Relaxed surfaces of MnZn2O3 (Cm)

Miller indices refer to the conventional cell with roughly a = 17.1 Å, b = 3.3 Å, c = 5.3 Å, beta = 90.1°. A slab's termination, or an adsorbate's site, needn't be the most stable one. Unless it was free, the lattice is the bulk crystal's, which may come from another functional.

A (100) slab (8 Mn, 24 O and 16 Zn atoms), relaxed in r2SCAN+U with the first 16 atoms held:
48
Lattice="6.2274 0 0 2.8071 5.553 0 0 0 29.5422" pbc="T T F"
O 1.761 1.158 12.838
O 6.279 3.934 12.838
Mn 6.215 0.085 12.858
Mn 4.505 2.862 12.858
Zn 3.109 0.074 13.814
Zn 7.626 2.851 13.814
O 4.779 1.115 13.855
O 3.069 3.892 13.855
Zn 5.359 1.463 15.689
O 7.055 2.504 15.687
Zn 3.649 4.239 15.689
O 5.345 5.28 15.687
Zn 2.251 1.466 16.611
O 3.936 2.502 16.569
Zn 6.768 4.242 16.611
O 8.453 5.278 16.569
O 1.691 1.074 7.243
O 6.209 3.851 7.243
Zn 0.129 0.11 7.419
Zn 4.646 2.886 7.419
Zn 3.099 0.026 8.005
O 4.789 1.06 7.974
Zn 7.616 2.803 8.005
O 3.079 3.836 7.974
Mn 5.4 1.421 9.969
O 7.14 2.515 9.992
Mn 3.69 4.198 9.969
O 5.43 5.291 9.992
Zn 2.26 1.429 10.928
O 3.951 2.456 10.929
Zn 6.777 4.205 10.928
O 8.469 5.233 10.929
Mn 6.21 0.057 18.536
O 1.748 1.155 18.502
Mn 4.5 2.833 18.536
O 6.265 3.931 18.502
Zn 3.128 0.089 19.405
Zn 7.645 2.866 19.405
O 4.792 1.107 19.541
O 3.081 3.884 19.541
O 7.108 2.548 21.327
O 5.398 5.325 21.327
Mn 5.356 1.486 21.56
Mn 3.645 4.263 21.56
Zn 2.41 1.574 21.97
Zn 6.927 4.351 21.97
O 3.914 2.513 22.436
O 8.431 5.29 22.436

A (010) slab (28 Mn, 84 O and 56 Zn atoms), relaxed in r2SCAN+U:
168
Lattice="10.6046 0 0 -5.2602 17.0948 0 0 0 24.118" pbc="T T F"
O -0.68 3.799 7.083
O 4.623 3.799 7.083
O -0.685 9.506 7.103
O 4.618 9.506 7.103
Mn 0.063 11.323 7.136
Mn 5.366 11.323 7.136
O -3.287 11.399 7.219
O 2.015 11.399 7.219
O -0.664 15.114 7.181
O 4.638 15.114 7.181
Mn -5.195 16.919 7.198
Mn 0.107 16.919 7.198
O -3.248 17.056 7.229
O 2.055 17.056 7.229
O 1.966 5.697 7.257
O 7.268 5.697 7.257
Zn 2.814 4.039 7.436
Zn 8.116 4.039 7.436
Zn 0.129 5.453 7.419
Zn 5.431 5.453 7.419
Zn -2.501 9.715 7.457
Zn 2.802 9.715 7.457
Zn -2.482 15.366 7.504
Zn 2.82 15.366 7.504
O 4.624 0.886 8.741
O 9.927 0.886 8.741
Mn 0.009 2.795 8.703
Mn 5.311 2.795 8.703
Mn 0.013 8.504 8.705
Mn 5.315 8.504 8.705
O -0.662 12.373 8.714
O 4.64 12.373 8.714
Zn 2.651 0.956 8.77
Zn 7.954 0.956 8.77
O 2.078 2.842 8.797
O 7.38 2.842 8.797
O -0.668 6.565 8.797
O 4.634 6.565 8.797
Zn 2.659 6.66 8.794
Zn 7.961 6.66 8.794
O 2.08 8.538 8.822
O 7.382 8.538 8.822
Zn -2.636 12.376 8.761
Zn 2.666 12.376 8.761
O -3.307 14.231 8.841
Zn 0.012 14.208 8.754
O 1.995 14.231 8.841
Zn 5.315 14.208 8.754
O -0.656 3.821 10.372
Zn 2.671 3.815 10.442
O 4.646 3.821 10.372
Zn 7.973 3.815 10.442
Zn 0.011 5.671 10.436
O 1.999 5.682 10.435
Zn 5.314 5.671 10.436
O 7.302 5.682 10.435
O -0.644 9.455 10.409
O 4.659 9.455 10.409
O -3.201 11.382 10.421
Mn 0.027 11.389 10.374
O 2.101 11.382 10.421
Mn 5.329 11.389 10.374
O -0.644 15.092 10.426
O 4.658 15.092 10.426
Mn 0.043 17.029 10.435
Mn 5.345 17.029 10.435
O -3.183 17.07 10.435
O 2.119 17.07 10.435
Zn -2.613 9.493 10.467
Zn 2.689 9.493 10.467
Zn -2.62 15.164 10.471
Zn 2.682 15.164 10.471
Mn 0.008 2.841 12.033
O 2.086 2.823 12.048
Mn 5.31 2.841 12.033
O 7.388 2.823 12.048
Zn -2.616 12.336 12.049
Zn 2.687 12.336 12.049
O -0.642 12.356 12.041
O 4.661 12.356 12.041
Zn 2.667 0.924 12.068
O 4.641 0.912 12.079
Zn 7.969 0.924 12.068
O 9.944 0.912 12.079
O -0.656 6.551 12.059
Zn 2.665 6.601 12.057
O 4.646 6.551 12.059
Zn 7.968 6.601 12.057
Mn 0.017 8.498 12.085
O 2.094 8.501 12.065
Mn 5.32 8.498 12.085
O 7.397 8.501 12.065
O -3.296 14.207 12.054
Zn 0.016 14.199 12.053
O 2.007 14.207 12.054
Zn 5.318 14.199 12.053
Zn -2.618 15.152 13.641
Zn 2.685 15.152 13.641
O -0.65 3.804 13.709
Zn 2.677 3.802 13.657
O 4.653 3.804 13.709
Zn 7.979 3.802 13.657
Zn 0.018 5.655 13.669
O 2.006 5.669 13.676
Zn 5.32 5.655 13.669
O 7.308 5.669 13.676
Zn -2.609 9.479 13.669
Zn 2.693 9.479 13.669
O -3.197 11.369 13.673
Mn 0.03 11.368 13.69
O 2.106 11.369 13.673
Mn 5.332 11.368 13.69
O -0.642 15.076 13.692
O 4.661 15.076 13.692
Mn 0.046 17.015 13.734
Mn 5.349 17.015 13.734
O -3.18 17.057 13.696
O 2.122 17.057 13.696
O -0.64 9.437 13.753
O 4.662 9.437 13.753
O 2.089 2.816 15.299
O 7.391 2.816 15.299
O -0.655 6.534 15.321
O 4.647 6.534 15.321
Zn 2.672 6.635 15.32
Zn 7.975 6.635 15.32
O 2.088 8.513 15.31
O 7.391 8.513 15.31
Zn -2.628 12.351 15.334
Zn 2.675 12.351 15.334
O -3.304 14.205 15.266
Zn 0.016 14.171 15.35
O 1.999 14.205 15.266
Zn 5.318 14.171 15.35
O 4.629 0.844 15.42
O 9.931 0.844 15.42
Zn 2.657 0.93 15.368
Zn 7.96 0.93 15.368
Mn 0.018 2.751 15.359
Mn 5.32 2.751 15.359
O -0.653 12.334 15.367
O 4.65 12.334 15.367
Mn 0.024 8.47 15.468
Mn 5.327 8.47 15.468
Zn -2.479 15.328 16.61
Zn 2.823 15.328 16.61
Zn 2.833 4.007 16.661
Zn 8.135 4.007 16.661
Zn 0.15 5.402 16.679
Zn 5.452 5.402 16.679
Zn -2.489 9.69 16.672
Zn 2.813 9.69 16.672
O 1.983 5.662 16.854
O 7.286 5.662 16.854
Mn 0.075 11.271 16.932
Mn 5.377 11.271 16.932
O -3.275 11.376 16.88
O 2.027 11.376 16.88
O -0.665 15.053 16.937
O 4.637 15.053 16.937
O -3.241 17.019 16.903
O 2.061 17.019 16.903
O -0.659 3.745 16.992
O 4.643 3.745 16.992
Mn -5.182 16.849 16.961
Mn 0.12 16.849 16.961
O -0.679 9.471 17.051
O 4.624 9.471 17.051

A (100) slab (8 Mn, 24 O and 16 Zn atoms), relaxed in r2SCAN+U with the first 16 atoms held:
48
Lattice="6.2274 0 0 2.8071 5.553 0 0 0 29.4859" pbc="T T F"
Zn 6.217 0.03 12.876
O 1.686 1.071 12.875
Zn 4.507 2.806 12.876
O 6.203 3.847 12.875
Zn 3.109 0.033 13.799
O 4.794 1.069 13.757
Zn 7.626 2.809 13.799
O 3.084 3.845 13.757
Mn 5.393 1.413 15.687
O 7.146 2.517 15.706
Mn 3.683 4.19 15.687
O 5.436 5.294 15.706
Zn 2.271 1.434 16.675
O 3.953 2.454 16.675
Zn 6.788 4.211 16.675
O 8.47 5.231 16.675
Mn 0.108 0.042 7.279
O 1.739 1.071 7.27
Mn 4.626 2.818 7.279
O 6.256 3.848 7.27
O 4.8 1.021 8.082
Zn 7.618 2.771 8.099
O 3.09 3.797 8.082
Zn 5.908 5.548 8.099
Mn 5.368 1.433 10.047
Mn 3.657 4.21 10.047
O 7.132 2.499 10.054
O 5.422 5.275 10.054
Zn 2.252 1.415 10.996
O 3.932 2.461 11.029
Zn 6.77 4.192 10.996
O 8.449 5.238 11.029
Mn 6.188 0.061 18.626
O 1.74 1.139 18.559
Mn 4.478 2.838 18.626
O 6.257 3.916 18.559
Zn 3.116 0.072 19.47
Zn 7.633 2.849 19.47
O 4.771 1.103 19.63
O 3.061 3.879 19.63
O 7.049 2.491 21.385
O 5.339 5.268 21.385
Zn 5.356 1.457 21.569
Zn 3.646 4.234 21.569
Zn 2.407 1.553 21.958
Zn 6.925 4.33 21.958
O 3.945 2.503 22.328
O 8.462 5.279 22.328

A (310) slab (16 Mn, 48 O and 32 Zn atoms), relaxed in r2SCAN+U with the first 48 atoms held:
96
Lattice="10.6046 0 0 -5.2859 9.8678 0 0 0 23.7357" pbc="T T F"
O -0.652 1.65 9.965
Zn 2.672 1.686 9.985
O 4.65 1.65 9.965
Zn 7.974 1.686 9.985
Zn -2.611 4.994 10.009
O -0.644 4.988 10.019
Zn 2.692 4.994 10.009
O 4.659 4.988 10.019
Zn -2.611 8.314 10.004
Zn 2.691 8.314 10.004
O -0.644 8.356 10.014
O 4.659 8.356 10.014
Zn 0.016 0.073 10.937
O 2.006 0.071 10.937
Zn 5.319 0.073 10.937
O 7.309 0.071 10.937
Mn 0.039 3.312 10.947
O 2.11 3.34 10.936
Mn 5.341 3.312 10.947
O 7.412 3.34 10.936
O -3.189 6.654 10.93
Mn 0.04 6.678 10.927
O 2.113 6.654 10.93
Mn 5.342 6.678 10.927
O 4.653 0.021 12.789
O 9.955 0.021 12.789
Zn 2.675 0.057 12.81
Zn 7.977 0.057 12.81
O -0.64 3.359 12.843
Zn 2.695 3.364 12.833
O 4.662 3.359 12.843
Zn 7.997 3.364 12.833
Zn -2.608 6.685 12.828
O -0.64 6.726 12.838
Zn 2.694 6.685 12.828
O 4.662 6.726 12.838
Mn 0.042 1.683 13.771
O 2.113 1.71 13.761
Mn 5.344 1.683 13.771
O 7.415 1.71 13.761
Mn 0.043 5.049 13.751
O 2.116 5.024 13.754
Mn 5.345 5.049 13.751
O 7.418 5.024 13.754
O -3.276 8.309 13.761
Zn 0.036 8.311 13.761
O 2.026 8.309 13.761
Zn 5.338 8.311 13.761
O 4.634 0.111 7.136
O 9.936 0.111 7.136
O -0.652 6.636 7.142
O 4.65 6.636 7.142
O -0.668 3.285 7.199
O 4.634 3.285 7.199
Zn 2.83 0.089 7.483
Zn 8.132 0.089 7.483
Zn 2.823 3.318 7.511
Zn 8.125 3.318 7.511
Zn -2.455 6.641 7.491
Zn 2.847 6.641 7.491
Zn -0.024 1.681 8.009
Zn 5.279 1.681 8.009
Mn -0.003 4.968 8.021
Mn 5.3 4.968 8.021
Mn 0.005 8.313 8.001
Mn 5.308 8.313 8.001
O 1.967 1.698 8.104
O 7.269 1.698 8.104
O 2.067 4.99 8.102
O 7.37 4.99 8.102
O -3.228 8.298 8.095
O 2.074 8.298 8.095
O -0.632 8.294 15.65
O 4.67 8.294 15.65
O -0.625 1.724 15.734
Zn 2.688 1.728 15.711
O 4.677 1.724 15.734
Zn 7.99 1.728 15.711
Zn -2.62 5.039 15.719
Zn 2.683 5.039 15.719
O -0.637 5.074 15.726
O 4.665 5.074 15.726
Zn -2.619 8.307 15.692
Zn 2.683 8.307 15.692
Zn 0.22 6.692 16.233
Zn 5.522 6.692 16.233
Mn 0.175 0.058 16.486
O 2.101 0.082 16.52
Mn 5.477 0.058 16.486
O 7.404 0.082 16.52
Mn 0.169 3.407 16.464
O 2.099 3.382 16.498
Mn 5.471 3.407 16.464
O 7.402 3.382 16.498
O -3.257 6.679 16.499
O 2.045 6.679 16.499

A (110) slab (16 Mn, 48 O and 32 Zn atoms), relaxed in r2SCAN+U with the first 32 atoms held:
96
Lattice="8.709 0 0 -0.0237 10.6046 0 0 0 26.3993" pbc="T T F"
O 8.085 0.662 11.437
Zn 8.082 2.629 11.426
O 8.073 5.964 11.437
Zn 8.07 7.931 11.426
Mn 1.258 5.285 11.748
Mn 1.246 10.587 11.748
O 1.241 3.211 11.759
O 1.229 8.514 11.759
O 4.909 0.663 12.469
Zn 4.946 2.642 12.477
O 4.898 5.965 12.469
Zn 4.934 7.944 12.477
O 6.817 3.208 12.84
O 6.805 8.51 12.84
Mn 6.79 5.279 12.858
Mn 6.778 10.581 12.858
O 1.934 0.664 13.541
Zn 1.887 2.632 13.545
O 1.922 5.967 13.541
Zn 1.875 7.934 13.545
O 3.725 3.304 13.901
Zn 3.722 5.294 13.9
O 3.713 8.607 13.901
Zn 3.711 10.597 13.9
O 7.459 0.657 14.638
Zn 7.457 2.624 14.626
O 7.447 5.959 14.638
Zn 7.445 7.927 14.626
Mn 0.633 5.28 14.948
Mn 0.621 10.582 14.948
O 0.616 3.207 14.959
O 0.604 8.509 14.959
O 3.183 0.698 7.042
O 3.171 6 7.042
Zn 3.333 2.499 7.439
Zn 3.321 7.801 7.439
O 4.981 3.362 7.609
O 4.97 8.665 7.609
Zn 4.714 5.2 7.716
Zn 4.703 10.502 7.716
O 8.655 0.676 8.168
O 8.643 5.979 8.168
Mn 1.812 0.005 8.36
Mn 1.8 5.307 8.36
Zn 0.121 2.482 8.522
O 1.884 3.24 8.546
Zn 0.109 7.784 8.522
O 1.872 8.543 8.546
O 5.523 0.691 9.3
Zn 5.618 2.658 9.292
O 5.511 5.993 9.3
Zn 5.606 7.96 9.292
Mn 7.437 0.007 9.598
Mn 7.425 5.309 9.598
O 7.472 3.242 9.652
O 7.46 8.545 9.652
O 2.515 0.658 10.262
O 2.503 5.96 10.262
Zn 2.534 2.625 10.373
Zn 2.522 7.928 10.373
Zn 4.31 0.007 10.712
O 4.351 3.318 10.72
Zn 4.298 5.309 10.712
O 4.339 8.621 10.72
Zn 4.359 2.631 15.632
Zn 4.347 7.934 15.632
O 4.306 0.648 15.673
O 4.294 5.951 15.673
O 6.204 3.207 16.054
Mn 6.19 5.281 16.102
O 6.192 8.509 16.054
Mn 6.178 10.584 16.102
O 1.285 0.659 16.769
Zn 1.232 2.633 16.771
O 1.273 5.961 16.769
Zn 1.221 7.935 16.771
O 3.088 3.301 17.035
O 3.076 8.603 17.035
Zn 3.077 5.279 17.101
Zn 3.065 10.582 17.101
Zn 6.898 2.644 17.906
Zn 6.886 7.946 17.906
O 6.841 0.65 17.962
O 6.829 5.953 17.962
O -0.007 3.256 18.102
Mn 8.688 5.202 18.078
O -0.019 8.558 18.102
Mn 8.677 10.505 18.078
Zn 3.956 2.481 18.553
Zn 3.944 7.783 18.553
O 3.637 0.663 18.832
O 3.625 5.965 18.832
O 5.549 3.242 19.182
Mn 5.385 5.18 19.173
O 5.537 8.544 19.182
Mn 5.373 10.483 19.173

A (910) slab (28 Mn, 84 O and 56 Zn atoms), relaxed in r2SCAN+U with the first 72 atoms held:
168
Lattice="10.6046 0 0 0.0071 17.0164 0 0 0 24.2137" pbc="T T F"
O 4.68 16.222 10.416
O 9.982 16.222 10.416
Mn 0.058 2.978 10.457
O 2.129 3.007 10.462
Mn 5.361 2.978 10.457
O 7.432 3.007 10.462
Zn 2.711 4.903 10.481
O 4.678 4.893 10.487
Zn 8.013 4.903 10.481
O 9.98 4.893 10.487
Mn 0.056 8.726 10.478
O 2.13 8.703 10.469
Mn 5.359 8.726 10.478
O 7.432 8.703 10.469
Zn 2.707 10.604 10.493
O 4.675 10.635 10.522
Zn 8.009 10.604 10.493
O 9.977 10.635 10.522
Zn 0.046 14.37 10.474
O 2.036 14.368 10.473
Zn 5.348 14.37 10.474
O 7.338 14.368 10.473
Zn 2.702 16.243 10.452
Zn 8.004 16.243 10.452
Mn 0.061 0.158 12.095
O 2.133 0.187 12.1
Mn 5.364 0.158 12.095
O 7.435 0.187 12.1
Zn 2.714 2.083 12.119
O 4.681 2.073 12.125
Zn 8.017 2.083 12.119
O 9.984 2.073 12.125
Mn 0.06 5.906 12.116
O 2.133 5.884 12.107
Mn 5.362 5.906 12.116
O 7.435 5.884 12.107
Zn 2.71 7.785 12.131
Zn 8.013 7.785 12.131
O 2.039 11.548 12.111
O 7.341 11.548 12.111
Zn 0.049 11.55 12.112
Zn 5.352 11.55 12.112
Zn 2.705 13.423 12.09
O 4.683 13.402 12.054
Zn 8.007 13.423 12.09
O 9.985 13.402 12.054
O 4.678 7.816 12.16
O 9.981 7.816 12.16
O 2.136 3.064 13.745
O 7.438 3.064 13.745
Zn 0.052 8.731 13.749
O 2.042 8.729 13.749
Zn 5.355 8.731 13.749
O 7.345 8.729 13.749
Zn 2.708 10.604 13.728
O 4.686 10.582 13.692
Zn 8.01 10.604 13.728
O 9.988 10.582 13.692
Mn 0.072 14.355 13.733
O 2.143 14.384 13.738
Mn 5.374 14.355 13.733
O 7.445 14.384 13.738
Mn 0.063 3.087 13.754
Mn 5.365 3.087 13.754
Zn 2.713 4.965 13.769
O 4.681 4.996 13.798
Zn 8.016 4.965 13.769
O 9.984 4.996 13.798
Zn 2.724 16.28 13.757
O 4.692 16.27 13.763
Zn 8.027 16.28 13.757
O 9.994 16.27 13.763
O 4.645 4.831 7.16
O 9.948 4.831 7.16
Mn 0.099 8.785 7.21
Mn 5.402 8.785 7.21
O 4.651 10.602 7.155
O 9.953 10.602 7.155
Mn 0.11 14.473 7.241
Mn 5.412 14.473 7.241
O 4.651 16.281 7.18
O 9.953 16.281 7.18
O 1.988 2.97 7.268
O 7.29 2.97 7.268
O 2.05 8.684 7.257
O 7.352 8.684 7.257
O 2.059 14.358 7.251
O 7.361 14.358 7.251
Zn 0.141 3.154 7.42
Zn 5.443 3.154 7.42
Zn 2.822 4.631 7.477
Zn 8.125 4.631 7.477
Zn 2.834 10.369 7.491
Zn 8.136 10.369 7.491
Zn 2.83 16.051 7.488
Zn 8.132 16.051 7.488
Zn 0.019 0.149 8.756
Zn 5.321 0.149 8.756
O 2.002 0.161 8.847
O 7.305 0.161 8.847
Zn 2.684 2.005 8.799
O 4.658 2.003 8.769
Zn 7.987 2.005 8.799
O 9.96 2.003 8.769
Mn 0.031 5.839 8.777
O 2.103 5.834 8.834
Mn 5.334 5.839 8.777
O 7.405 5.834 8.834
Zn 2.695 7.717 8.812
Zn 7.997 7.717 8.812
O 4.669 7.76 8.786
O 9.972 7.76 8.786
Mn 0.031 11.567 8.794
Mn 5.334 11.567 8.794
Zn 2.692 13.42 8.829
Zn 7.994 13.42 8.829
O 4.666 13.483 8.842
O 9.968 13.483 8.842
O 2.1 11.538 8.854
O 7.402 11.538 8.854
O 2.109 0.242 15.377
O 7.411 0.242 15.377
Zn 2.705 2.119 15.436
Zn 8.007 2.119 15.436
O 2.023 5.912 15.367
O 7.325 5.912 15.367
Zn 0.039 5.969 15.408
Zn 5.342 5.969 15.408
Zn 2.696 7.768 15.379
O 4.679 7.809 15.369
Zn 7.998 7.768 15.379
O 9.982 7.809 15.369
Mn 0.048 11.527 15.435
O 2.118 11.547 15.372
Mn 5.351 11.527 15.435
O 7.421 11.547 15.372
Zn 2.719 13.426 15.406
Zn 8.021 13.426 15.406
O 4.691 13.452 15.437
O 9.993 13.452 15.437
Mn 0.035 0.266 15.475
Mn 5.337 0.266 15.475
O 4.676 2.198 15.483
O 9.979 2.198 15.483
Zn 2.853 4.781 16.727
Zn 8.156 4.781 16.727
Zn 2.851 10.387 16.742
Zn 8.153 10.387 16.742
Zn 2.848 16.084 16.744
Zn 8.151 16.084 16.744
Zn 0.179 3.388 16.78
Zn 5.482 3.388 16.78
O 2.013 3.123 16.95
O 7.316 3.123 16.95
O 4.671 5.068 17.006
O 9.973 5.068 17.006
O 2.075 8.698 16.968
O 7.377 8.698 16.968
Mn 0.126 8.809 16.99
Mn 5.428 8.809 16.99
O 2.07 14.396 16.956
O 7.372 14.396 16.956
Mn 0.121 14.529 16.994
Mn 5.423 14.529 16.994
O 4.67 10.607 17.085
O 9.972 10.607 17.085
O 4.661 16.32 17.092
O 9.963 16.32 17.092
